Relaxed surfaces of LiCu4Sb (F-43m)

Miller indices refer to the conventional cell with roughly a = 6.9 Å. A slab's termination, or an adsorbate's site, needn't be the most stable one. Unless it was free, the lattice is the bulk crystal's, which may come from another functional.

A (100) slab (32 Cu, 8 Li and 8 Sb atoms), relaxed in r2SCAN:
48
Lattice="6.9411 0 0 0 6.9411 0 0 0 28.1621" pbc="T T F"
Li 0 0 7.479
Cu 4.357 0.785 8.183
Cu 6.156 2.584 8.183
Cu 0.785 4.357 8.183
Cu 2.584 6.156 8.183
Sb 1.792 1.792 8.798
Sb 5.149 5.149 8.798
Cu 4.331 2.61 9.719
Cu 2.61 4.331 9.719
Cu 6.072 0.869 9.819
Cu 0.869 6.072 9.819
Li 3.471 0 10.67
Li 0 3.471 10.67
Cu 0.894 0.894 11.478
Cu 2.596 2.596 11.469
Cu 4.345 4.345 11.469
Cu 6.047 6.047 11.478
Sb 5.203 1.738 12.35
Sb 1.738 5.203 12.35
Cu 2.603 0.882 13.209
Cu 0.882 2.603 13.209
Cu 6.059 4.338 13.209
Cu 4.338 6.059 13.209
Li 0 0 14.075
Li 3.471 3.471 14.087
Cu 4.352 0.867 14.953
Cu 6.074 2.589 14.953
Cu 0.867 4.352 14.953
Cu 2.589 6.074 14.953
Sb 1.733 1.733 15.813
Sb 5.208 5.208 15.813
Cu 6.066 0.875 16.694
Cu 4.365 2.576 16.684
Cu 2.576 4.365 16.684
Cu 0.875 6.066 16.694
Li 3.471 0 17.492
Li 0 3.471 17.492
Cu 2.601 2.601 18.343
Cu 4.34 4.34 18.343
Cu 0.861 0.861 18.443
Cu 6.08 6.08 18.443
Sb 5.263 1.678 19.364
Sb 1.678 5.263 19.364
Cu 2.686 0.887 19.979
Cu 0.887 2.686 19.979
Cu 6.054 4.255 19.979
Cu 4.255 6.054 19.979
Li 3.471 3.471 20.684

A (110) slab (20 Cu, 5 Li and 5 Sb atoms), relaxed in r2SCAN:
30
Lattice="4.9081 0 0 0 6.9411 0 0 0 26.5331" pbc="T T F"
Cu 0 2.838 7.435
Cu 1.2 0.855 8.361
Cu 3.708 0.855 8.361
Li 2.454 3.466 8.444
Sb 0 5.288 8.404
Cu 2.454 6.038 9.484
Cu 0 2.492 9.707
Sb 2.454 1.678 10.814
Cu 1.227 4.35 10.77
Cu 3.681 4.35 10.77
Li 0 6.877 10.843
Cu 2.454 6.053 12.008
Cu 0 2.599 12.079
Cu 1.221 0.851 13.267
Cu 3.687 0.851 13.267
Li 2.454 3.478 13.267
Sb 0 5.183 13.267
Cu 0 2.599 14.454
Cu 2.454 6.053 14.525
Sb 2.454 1.678 15.719
Li 0 6.877 15.69
Cu 1.227 4.35 15.763
Cu 3.681 4.35 15.763
Cu 0 2.492 16.826
Cu 2.454 6.038 17.049
Li 2.454 3.466 18.089
Sb 0 5.288 18.129
Cu 1.2 0.855 18.173
Cu 3.708 0.855 18.173
Cu 0 2.838 19.098

A (111) slab (16 Cu, 4 Li and 4 Sb atoms), relaxed in r2SCAN with the first 8 atoms held:
24
Lattice="4.9081 0 0 -2.454 4.2505 0 0 0 28.8034" pbc="T T F"
Cu 2.454 1.417 11.659
Li 0 2.834 12.149
Cu 1.236 0.713 13.649
Cu 3.673 0.713 13.649
Cu 2.454 2.824 13.649
Sb 0 2.834 15.155
Cu 0 0 15.666
Li 2.454 1.417 16.157
Sb 2.454 1.417 7.341
Cu 0 2.834 7.604
Li 0 0 8.044
Cu -1.219 2.13 9.649
Cu 1.219 2.13 9.649
Cu 0 4.241 9.649
Sb 0 0 11.148
Cu 0 1.409 17.672
Cu -1.233 3.546 17.672
Cu 1.233 3.546 17.672
Sb 2.454 1.417 19.059
Cu 0 2.834 19.717
Li 0 0 20.343
Cu 2.454 0.011 21.675
Cu 1.236 2.12 21.675
Cu 3.672 2.12 21.675

A (311) slab (20 Cu, 5 Li and 5 Sb atoms), relaxed in r2SCAN with the first 11 atoms held:
30
Lattice="4.9081 0 0 -2.454 8.1391 0 0 0 23.9574" pbc="T T F"
Cu 1.218 2.592 10.272
Cu 3.69 2.592 10.272
Cu 0 6.664 10.286
Sb 2.454 5.179 10.539
Cu 2.454 0.73 11.326
Li 0 4.44 12.109
Cu 2.454 2.965 12.379
Cu -1.218 7.032 12.365
Cu 1.218 7.032 12.365
Sb 0 1.48 12.632
Cu 2.454 5.169 13.418
Cu 2.454 8.079 7.367
Li 2.454 3.756 7.905
Cu -1.239 6.243 8.211
Cu 1.239 6.243 8.211
Cu 0 2.114 8.27
Sb 2.454 0.737 8.401
Cu 0 4.397 9.198
Li 2.454 8.121 10.077
Li 2.454 0.754 14.156
Cu 1.254 3.332 14.467
Cu 3.655 3.332 14.467
Cu 2.454 7.305 14.492
Sb 0 5.872 14.867
Cu 0 1.448 15.374
Li 2.454 5.155 16.286
Cu -1.185 7.881 16.427
Cu 1.185 7.881 16.427
Cu 0 3.56 16.545
Sb 2.454 2.212 16.76

A (111) slab (32 Cu, 8 Li and 8 Sb atoms), relaxed in r2SCAN with the first 22 atoms held:
48
Lattice="4.9081 0 0 0 8.501 0 0 0 30.3097" pbc="T T F"
Cu 2.454 1.417 11.659
Cu 0 5.667 11.659
Li 0 2.834 12.149
Li 2.454 7.084 12.149
Cu 1.236 0.713 13.649
Cu 3.673 0.713 13.649
Cu 2.454 2.824 13.649
Cu 1.218 4.964 13.649
Cu 3.69 4.964 13.649
Cu 0 7.074 13.649
Sb 0 2.834 15.155
Sb 2.454 7.084 15.155
Cu 0 0 15.666
Cu 2.454 4.251 15.666
Li 2.454 1.417 16.157
Li 0 5.667 16.157
Cu 0 1.407 17.656
Cu 1.236 3.547 17.656
Cu 3.673 3.547 17.656
Cu 2.454 5.658 17.656
Cu 1.218 7.798 17.656
Cu 3.69 7.798 17.656
Sb 2.454 1.445 7.246
Cu 0 2.475 7.629
Cu 2.454 7.378 7.721
Li 2.454 4.259 8.128
Li 0 8.378 8.173
Cu 0 4.207 9.573
Cu 1.236 6.3 9.56
Cu 3.672 6.3 9.56
Cu 1.231 2.122 9.655
Cu 3.677 2.122 9.655
Cu 2.454 8.452 9.777
Sb 2.454 4.234 11.168
Sb 0 8.465 11.165
Sb 2.454 1.419 19.104
Sb 0 5.647 19.076
Cu 0 2.833 19.677
Cu 2.454 7.077 19.69
Li 0 8.451 20.064
Li 2.454 4.194 20.315
Cu 1.2 1.93 21.597
Cu 3.708 1.93 21.597
Cu 0 4.145 21.645
Cu 1.19 6.318 21.611
Cu 3.718 6.318 21.611
Cu 2.454 8.378 21.895
Sb 0 8.338 22.931

A (531) slab (36 Cu, 9 Li and 9 Sb atoms), relaxed in r2SCAN with the first 21 atoms held:
54
Lattice="8.501 0 0 -1.4168 8.3821 0 0 0 24.8311" pbc="T T F"
Cu 2.12 0.368 10.66
Cu 6.371 0.353 10.652
Cu 5.667 4.545 10.668
Li 0 4.311 11.099
Cu 0.01 1.439 11.242
Sb 7.084 6.945 11.392
Cu 2.12 2.509 11.825
Cu 6.371 2.524 11.833
Cu 1.417 6.701 11.841
Li 4.251 6.466 12.272
Cu 4.26 3.594 12.416
Sb 4.251 0.718 12.565
Cu 7.084 0.474 13.014
Cu 2.12 4.679 13.006
Cu 6.371 4.664 12.998
Li 1.417 0.239 13.445
Cu 0.01 5.749 13.589
Sb 0 2.874 13.739
Cu 2.834 2.629 14.188
Cu 2.12 6.82 14.171
Cu 6.371 6.835 14.18
Cu 4.978 2.375 7.401
Cu 0.231 6.697 7.359
Li 2.958 6.224 7.645
Cu 2.859 3.346 7.844
Sb 2.909 0.588 7.892
Cu 4.878 4.538 8.324
Cu 5.576 0.334 8.405
Cu 0.692 4.437 8.356
Li 7.019 8.359 8.725
Cu 7.065 5.5 8.751
Sb 7.11 2.648 9.045
Cu 1.354 2.325 9.416
Cu 5.003 6.647 9.462
Cu 0.64 6.515 9.606
Li 4.233 2.156 10.004
Cu 2.817 7.632 10.049
Sb 2.8 4.756 10.291
Li 5.672 2.377 14.551
Cu 4.28 7.946 14.762
Sb 4.213 5.062 15.068
Cu 7.048 4.756 15.288
Cu 3.549 0.609 15.352
Cu 7.797 0.604 15.419
Li 1.427 4.477 15.751
Cu 1.434 1.644 15.884
Sb 0.073 7.249 16.081
Cu 3.699 2.74 16.406
Cu 7.801 2.744 16.525
Cu 2.854 6.967 16.487
Li 5.742 6.836 16.912
Cu 5.749 3.783 17.048
Sb 5.653 0.997 17.122
Cu -0.629 5.07 17.412

A (531) slab (72 Cu, 18 Li and 18 Sb atoms), relaxed in r2SCAN with the first 42 atoms held:
108
Lattice="8.501 0 0 2.8337 16.7643 0 0 0 24.8393" pbc="T T F"
Cu 0.703 2.041 10.652
Cu 4.954 2.036 10.668
Cu 1.427 6.23 10.66
Cu 2.12 10.424 10.652
Cu 6.371 10.419 10.668
Cu 2.844 14.612 10.66
Li 5.667 7.664 11.099
Li 7.084 16.046 11.099
Cu 2.834 8.133 11.242
Cu 4.251 16.515 11.242
Sb 7.084 0.239 11.392
Sb 8.501 8.622 11.392
Cu 2.844 1.68 11.833
Cu 3.537 5.873 11.825
Cu 7.788 5.868 11.841
Cu 4.26 10.062 11.833
Cu 4.954 14.255 11.825
Cu 9.205 14.25 11.841
Li 7.084 3.113 12.272
Li 8.501 11.495 12.272
Cu 4.251 3.582 12.416
Cu 5.667 11.964 12.416
Sb 1.417 4.071 12.565
Sb 2.834 12.453 12.565
Cu 0.703 1.318 13.014
Cu 4.954 1.323 12.998
Cu 5.677 5.512 13.006
Cu 2.12 9.7 13.014
Cu 6.371 9.705 12.998
Cu 7.094 13.894 13.006
Li 1.417 6.945 13.445
Li 2.834 15.327 13.445
Cu 7.084 7.414 13.589
Cu 8.501 15.796 13.589
Sb 4.251 7.903 13.739
Sb 5.667 16.285 13.739
Cu 7.094 0.961 14.18
Cu 3.537 5.15 14.188
Cu 7.788 5.155 14.171
Cu 8.511 9.343 14.18
Cu 4.954 13.532 14.188
Cu 9.205 13.537 14.171
Cu 7.964 7.064 7.351
Cu 4.346 11.492 7.397
Cu 9.402 15.42 7.359
Li 7.131 4.404 7.672
Li 8.491 12.802 7.657
Sb 1.498 5.478 7.927
Cu 5.685 13.392 7.864
Sb 2.943 13.811 7.897
Cu 4.073 4.959 7.964
Cu 6.494 11.188 8.314
Cu 4.9 2.748 8.38
Cu 1.088 2.88 8.432
Cu 5.669 6.899 8.355
Cu 2.24 11.209 8.407
Cu 7.103 15.363 8.365
Li 8.512 0.083 8.727
Li 9.888 8.464 8.714
Cu 5.701 0.493 8.779
Cu 7.034 8.867 8.756
Sb 4.261 9.329 9.037
Sb 2.862 0.943 9.09
Cu 7.147 2.382 9.394
Cu 3.465 6.736 9.412
Cu 4.917 15.044 9.429
Cu 8.552 10.707 9.455
Cu 7.743 6.661 9.597
Cu 9.158 15.035 9.603
Cu 8.492 4.321 10.027
Li 4.258 12.233 10.006
Cu 9.887 12.709 10.049
Li 2.834 3.856 10.06
Sb 5.64 4.8 10.225
Sb 7.06 13.205 10.293
Li 2.799 2.401 14.557
Li 4.24 10.776 14.552
Cu 8.475 2.857 14.789
Sb 5.684 3.354 14.796
Cu 9.965 11.224 14.759
Sb 7.123 11.764 15.073
Cu 4.918 0.7 15.306
Cu 1.435 4.768 15.311
Cu 6.36 9.013 15.299
Cu 0.68 0.606 15.44
Cu 2.137 8.979 15.411
Cu 2.842 13.179 15.366
Li 7.021 14.619 15.749
Li 5.594 6.201 15.789
Cu 2.799 6.691 15.88
Cu 4.223 15.09 15.871
Sb 8.563 7.116 16.062
Sb 9.97 15.515 16.072
Cu 4.923 12.658 16.405
Cu 2.822 0.27 16.498
Cu 3.481 4.32 16.478
Cu 4.24 8.604 16.53
Cu 9.227 12.781 16.485
Cu 7.886 4.493 16.596
Li 8.61 9.949 16.922
Li 7.131 1.687 16.979
Cu 5.608 10.456 17.049
Sb 1.449 2.653 17.103
Sb 2.881 11.022 17.117
Cu 4.181 2.1 17.182
Cu 5.683 3.998 17.382
Cu 6.504 8.117 17.42
Cu 7.939 16.561 17.411

A (211) slab (32 Cu, 8 Li and 8 Sb atoms), relaxed in r2SCAN with the first 18 atoms held:
48
Lattice="4.9081 0 0 0 12.0223 0 0 0 24.9014" pbc="T T F"
Cu 1.218 6.516 10.677
Cu 3.69 6.516 10.677
Li 2.454 0 11.391
Cu 2.454 4.498 11.391
Sb 2.454 9.017 11.391
Cu 0 10.523 11.4
Cu 1.236 2.508 12.094
Cu 3.673 2.508 12.094
Cu 0 0.49 12.807
Sb 0 5.009 12.807
Cu 2.454 6.516 12.817
Li 0 8.015 12.807
Cu 1.218 10.523 13.511
Cu 3.69 10.523 13.511
Sb 2.454 1.002 14.224
Cu 0 2.508 14.234
Li 2.454 4.007 14.224
Cu 2.454 8.505 14.224
Li 0 0.021 7.174
Sb 0 9.074 7.276
Cu 2.454 10.189 7.26
Cu 0 4.493 7.489
Cu 1.205 2.47 7.858
Cu 3.703 2.47 7.858
Cu 2.454 0.465 8.49
Cu 0 6.652 8.506
Li 2.454 7.932 8.543
Sb 2.454 4.996 8.585
Cu 1.223 10.559 9.285
Cu 3.685 10.559 9.285
Sb 0 1.012 10.038
Cu 2.454 2.512 9.956
Li 0 4.021 10.036
Cu 0 8.524 10.006
Cu 1.254 6.49 14.93
Cu 3.654 6.49 14.93
Cu 0 4.492 15.583
Cu 2.454 10.544 15.591
Li 0 0.147 15.706
Sb 0 8.92 15.709
Cu 1.255 2.582 16.337
Cu 3.653 2.582 16.337
Cu 2.454 0.537 16.977
Sb 2.454 5.006 17.007
Cu 0 6.407 17.032
Li 2.454 7.942 17.009
Cu 1.205 10.566 17.577
Cu 3.703 10.566 17.577

A (221) slab (36 Cu, 9 Li and 9 Sb atoms), relaxed in r2SCAN with the first 22 atoms held:
54
Lattice="4.9081 0 0 0 14.7242 0 0 0 25.8323" pbc="T T F"
Sb 2.454 3.272 10.89
Cu 1.218 9.822 11.177
Cu 3.69 9.822 11.177
Li 0 1.636 11.468
Cu 0 4.496 11.767
Cu 0 11.853 11.751
Sb 0 7.362 12.047
Cu 1.236 13.912 12.334
Cu 3.673 13.912 12.334
Li 2.454 5.726 12.625
Cu 2.454 1.218 12.908
Cu 2.454 8.586 12.924
Sb 2.454 11.452 13.203
Cu 1.218 3.278 13.491
Cu 3.69 3.278 13.491
Li 0 9.816 13.782
Cu 0 5.309 14.065
Cu 0 12.676 14.081
Sb 0 0.818 14.36
Cu 1.236 7.368 14.647
Cu 3.673 7.368 14.647
Li 2.454 13.906 14.939
Cu 0 3.133 7.331
Sb 0 5.795 7.599
Li 2.454 4.19 8.052
Cu 2.454 6.992 8.255
Sb 2.454 9.786 8.755
Cu 1.199 1.611 8.928
Cu 3.709 1.611 8.928
Li 0 8.252 9.074
Cu 0 11.023 9.389
Cu 0 3.663 9.541
Sb 0 13.888 9.822
Cu 1.233 5.745 10.028
Cu 3.675 5.745 10.028
Li 2.454 12.242 10.214
Cu 2.454 0.279 10.521
Cu 2.454 7.769 10.598
Cu 2.454 2.064 15.276
Cu 2.454 9.389 15.322
Sb 2.454 4.911 15.407
Cu 1.21 11.433 15.776
Cu 3.698 11.433 15.776
Li 0 3.222 16.261
Cu 0 6.001 16.332
Cu 0 13.541 16.323
Sb 0 9.05 16.586
Cu 1.224 0.843 16.962
Cu 3.684 0.843 16.962
Li 2.454 7.342 17.151
Cu 2.454 2.926 17.551
Cu 1.237 4.961 18.133
Cu 3.671 4.961 18.133
Cu 0 7.097 18.356

A (331) slab (28 Cu, 7 Li and 7 Sb atoms), relaxed in r2SCAN with the first 18 atoms held:
42
Lattice="4.9081 0 0 2.454 10.6969 0 0 0 26.2063" pbc="T T F"
Sb 2.454 2.815 10.912
Cu 2.454 7.311 11.104
Li 4.908 1.126 11.31
Cu 4.908 3.937 11.917
Cu 3.69 9.295 11.906
Cu 6.127 9.295 11.906
Sb 4.908 6.756 12.505
Cu 2.454 0.555 12.697
Li 2.454 5.067 12.903
Cu 1.218 2.539 13.498
Cu 3.69 2.539 13.498
Cu 2.454 7.878 13.51
Sb 0 0 14.097
Cu 4.908 4.496 14.289
Li 4.908 9.008 14.495
Cu 2.454 1.122 15.102
Cu 3.673 6.48 15.091
Cu 6.144 6.48 15.091
Cu 4.908 3.069 7.357
Sb 4.908 5.68 7.905
Li 2.454 4.033 8.186
Cu 2.454 6.79 8.682
Cu 1.195 1.377 8.776
Cu 3.712 1.378 8.776
Sb 2.454 9.577 9.392
Cu 4.908 3.352 9.612
Li 4.908 7.914 9.666
Cu 4.908 10.603 10.235
Cu 1.232 5.372 10.316
Cu 3.676 5.371 10.316
Sb 2.454 3.965 15.571
Cu 2.454 8.432 15.973
Li 4.908 2.186 16.203
Cu 4.908 4.951 16.615
Cu 3.702 10.411 16.677
Cu 6.114 10.411 16.678
Sb 4.908 7.95 17.204
Cu 2.454 1.792 17.415
Li 2.455 6.19 17.58
Cu 1.239 3.728 18.289
Cu 3.67 3.728 18.289
Cu 4.909 5.822 18.751

A (110) slab (20 Cu, 5 Li and 5 Sb atoms), relaxed in r2SCAN with the first 12 atoms held:
30
Lattice="4.9081 0 0 0 6.9411 0 0 0 25.3317" pbc="T T F"
Cu 0 2.597 10.813
Cu 2.454 6.067 10.83
Li 0 0 12.048
Sb 2.454 1.735 12.048
Cu 1.236 4.344 12.048
Cu 3.673 4.344 12.048
Cu 0 2.597 13.284
Cu 2.454 6.067 13.267
Cu 1.218 0.874 14.502
Cu 3.69 0.874 14.502
Li 2.454 3.471 14.502
Sb 0 5.206 14.502
Li 0 6.903 7.081
Sb 2.454 1.832 7.294
Cu 1.26 4.319 7.464
Cu 3.648 4.319 7.464
Cu 2.454 6.251 8.196
Cu 0 2.459 8.292
Cu 1.224 0.873 9.634
Cu 3.684 0.873 9.634
Li 2.454 3.476 9.705
Sb 0 5.253 9.661
Cu 0 2.693 15.656
Cu 2.454 5.976 15.671
Li 0 6.825 16.899
Sb 2.454 1.801 17.089
Cu 1.242 4.345 17.081
Cu 3.666 4.345 17.081
Cu 0 2.401 17.989
Cu 2.454 6.292 17.974

A (221) slab (36 Cu, 9 Li and 9 Sb atoms), relaxed in r2SCAN with the first 20 atoms held:
54
Lattice="4.9081 0 0 0 14.7242 0 0 0 24.6755" pbc="T T F"
Cu 2.454 0.406 10.611
Cu 2.454 7.763 10.594
Sb 2.454 3.272 10.89
Cu 1.218 9.822 11.177
Cu 3.69 9.822 11.177
Li 0 1.636 11.468
Cu 0 4.496 11.767
Cu 0 11.853 11.751
Sb 0 7.362 12.047
Cu 1.236 13.912 12.334
Cu 3.673 13.912 12.334
Li 2.454 5.726 12.625
Cu 2.454 1.218 12.908
Cu 2.454 8.586 12.924
Sb 2.454 11.452 13.203
Cu 1.218 3.278 13.491
Cu 3.69 3.278 13.491
Li 0 9.816 13.782
Cu 0 5.309 14.065
Cu 0 12.676 14.081
Cu 0 3.189 7.303
Sb 0 5.795 7.561
Li 2.454 4.161 8.022
Cu 1.26 12.207 7.997
Cu 3.648 12.207 7.997
Cu 2.454 6.963 8.229
Cu 2.454 14.276 8.35
Sb 2.454 9.782 8.601
Cu 1.212 1.625 8.811
Cu 3.696 1.625 8.811
Li 0 8.145 9.094
Cu 0 10.777 9.389
Cu 0 3.631 9.548
Sb 0 13.916 9.671
Cu 1.23 5.74 10.003
Cu 3.678 5.74 10.003
Li 2.454 12.193 10.39
Sb 0 0.825 14.227
Cu 1.23 7.413 14.627
Cu 3.678 7.413 14.627
Li 2.454 13.827 15.112
Cu 2.454 1.908 15.188
Cu 2.454 9.445 15.28
Sb 2.454 5.021 15.635
Cu 1.198 11.441 15.803
Cu 3.71 11.441 15.803
Li 0 3.237 16.02
Cu 0 6.17 16.342
Cu 0 13.577 16.327
Sb 0 8.988 16.539
Cu 1.21 0.864 16.999
Cu 3.699 0.864 16.999
Li 2.454 7.573 17.128
Cu 2.454 2.969 17.248
